Relaxed crystal structures

HoCoB5O10 (P21/c), relaxed in r2SCAN+U:
{"group": "P2_1/c", "cell": {"a": 8.483, "b": 7.591, "c": 12.185, "beta": 129.91}, "sites": [["Ho", "4e", 0.059, 0.1844, 0.2419], ["Co", "4e", 0.4684, 0.5968, 0.8692], ["B", "4e", 0.0825, 0.6752, 0.6022], ["B", "4e", 0.151, 0.6025, 0.9892], ["B", "4e", 0.2802, 0.0325, 0.057], ["B", "4e", 0.3355, 0.5729, 0.2518], ["B", "4e", 0.4747, 0.188, 0.9096], ["O", "4e", 0.0245, 0.7323, 0.9763], ["O", "4e", 0.1, 0.1114, 0.9211], ["O", "4e", 0.1141, 0.5565, 0.8684], ["O", "4e", 0.1872, 0.7037, 0.2256], ["O", "4e", 0.2296, 0.5282, 0.6481], ["O", "4e", 0.3052, 0.5324, 0.12], ["O", "4e", 0.3099, 0.0933, 0.7987], ["O", "4e", 0.3308, 0.6244, 0.5104], ["O", "4e", 0.419, 0.152, 0.4274], ["O", "4e", 0.459, 0.1478, 0.1417]]}

Ca3ZnCoO6 (C2/c), relaxed in r2SCAN+U:
{"group": "C2/c", "cell": {"a": 8.518, "b": 9.048, "c": 6.655, "beta": 88.84}, "sites": [["Zn", "4e", 0, 0.2521, 0.25], ["Ca", "8f", 0.313, 0.4312, 0.3891], ["Ca", "4e", 0, 0.6156, 0.25], ["Co", "4c", 0.25, 0.25, 0], ["O", "8f", 0.1194, 0.4131, 0.0744], ["O", "8f", 0.0774, 0.1473, 0.9309], ["O", "8f", 0.2837, 0.3229, 0.702]]}

Ca3ZnCoO6 (Cmcm), relaxed in r2SCAN+U:
{"group": "Cmcm", "cell": {"a": 5.324, "b": 18.839, "c": 5.321}, "sites": [["Ca", "4c", 0, 0.7505, 0.25], ["Ca", "4c", 0, 0.9311, 0.25], ["Ca", "4c", 0, 0.571, 0.25], ["Co", "4c", 0, 0.3507, 0.25], ["Zn", "4c", 0, 0.1486, 0.25], ["O", "4c", 0, 0.4485, 0.25], ["O", "4c", 0, 0.0475, 0.25], ["O", "16h", 0.2393, 0.3315, 0.0093]]}

Sr2CoGaO5 (P1), relaxed in r2SCAN+U:
{"group": "P1", "cell": {"a": 5.38, "b": 5.575, "c": 8.813, "alpha": 107.6, "beta": 107.36, "gamma": 91.44}, "sites": [["Sr", "1a", 0, 0, 0], ["Sr", "1a", 0.2212, 0.2516, 0.4415], ["Sr", "1a", 0.4998, 0.5331, 0.9996], ["Sr", "1a", 0.7243, 0.7197, 0.4434], ["Co", "1a", 0.1082, 0.6268, 0.2225], ["Co", "1a", 0.6077, 0.1263, 0.2219], ["Ga", "1a", 0.3987, 0.9484, 0.7252], ["Ga", "1a", 0.8976, 0.3032, 0.7165], ["O", "1a", 0.2315, 0.7173, 0.5184], ["O", "1a", 0.243, 0.2447, 0.7211], ["O", "1a", 0.3439, 0.3844, 0.2087], ["O", "1a", 0.3704, 0.8872, 0.233], ["O", "1a", 0.4537, 0.9473, 0.9424], ["O", "1a", 0.7339, 0.3044, 0.5], ["O", "1a", 0.7416, 0.0027, 0.7204], ["O", "1a", 0.847, 0.3612, 0.2095], ["O", "1a", 0.8747, 0.8721, 0.2342], ["O", "1a", 0.9382, 0.5327, 0.9223]]}

Sr3Co2O6 (Cmce), relaxed in r2SCAN+U:
{"group": "Cmce", "cell": {"a": 20.131, "b": 5.473, "c": 5.472}, "sites": [["Sr", "4a", 0, 0, 0], ["Sr", "8d", 0.182, 0, 0], ["Co", "8d", 0.3989, 0, 0], ["O", "8d", 0.3033, 0, 0], ["O", "16g", 0.0836, 0.2328, 0.2672]]}

Ca2CoAlO5 (P21/c), relaxed in r2SCAN+U:
{"group": "P2_1/c", "cell": {"a": 5.53, "b": 5.228, "c": 15.628, "beta": 110.56}, "sites": [["Ca", "4e", 0.0806, 0.0147, 0.6105], ["Ca", "4e", 0.3601, 0.0116, 0.8896], ["Co", "2a", 0, 0, 0], ["Co", "2d", 0.5, 0, 0.5], ["Al", "4e", 0.3249, 0.5451, 0.7514], ["O", "4e", 0.0745, 0.0308, 0.151], ["O", "4e", 0.2468, 0.7467, 0.0163], ["O", "4e", 0.277, 0.2444, 0.0131], ["O", "4e", 0.2935, 0.0197, 0.3569], ["O", "4e", 0.3922, 0.619, 0.2498]]}

Sr3Co2O6 (Ccce), relaxed in r2SCAN+U:
{"group": "Ccce", "origin": 1, "cell": {"a": 20.127, "b": 5.474, "c": 5.474}, "sites": [["Sr", "4a", 0, 0, 0], ["Sr", "8e", 0.182, 0, 0], ["Co", "8e", 0.3989, 0, 0], ["O", "8e", 0.3033, 0, 0], ["O", "16i", 0.0835, 0.2326, 0.2675]]}
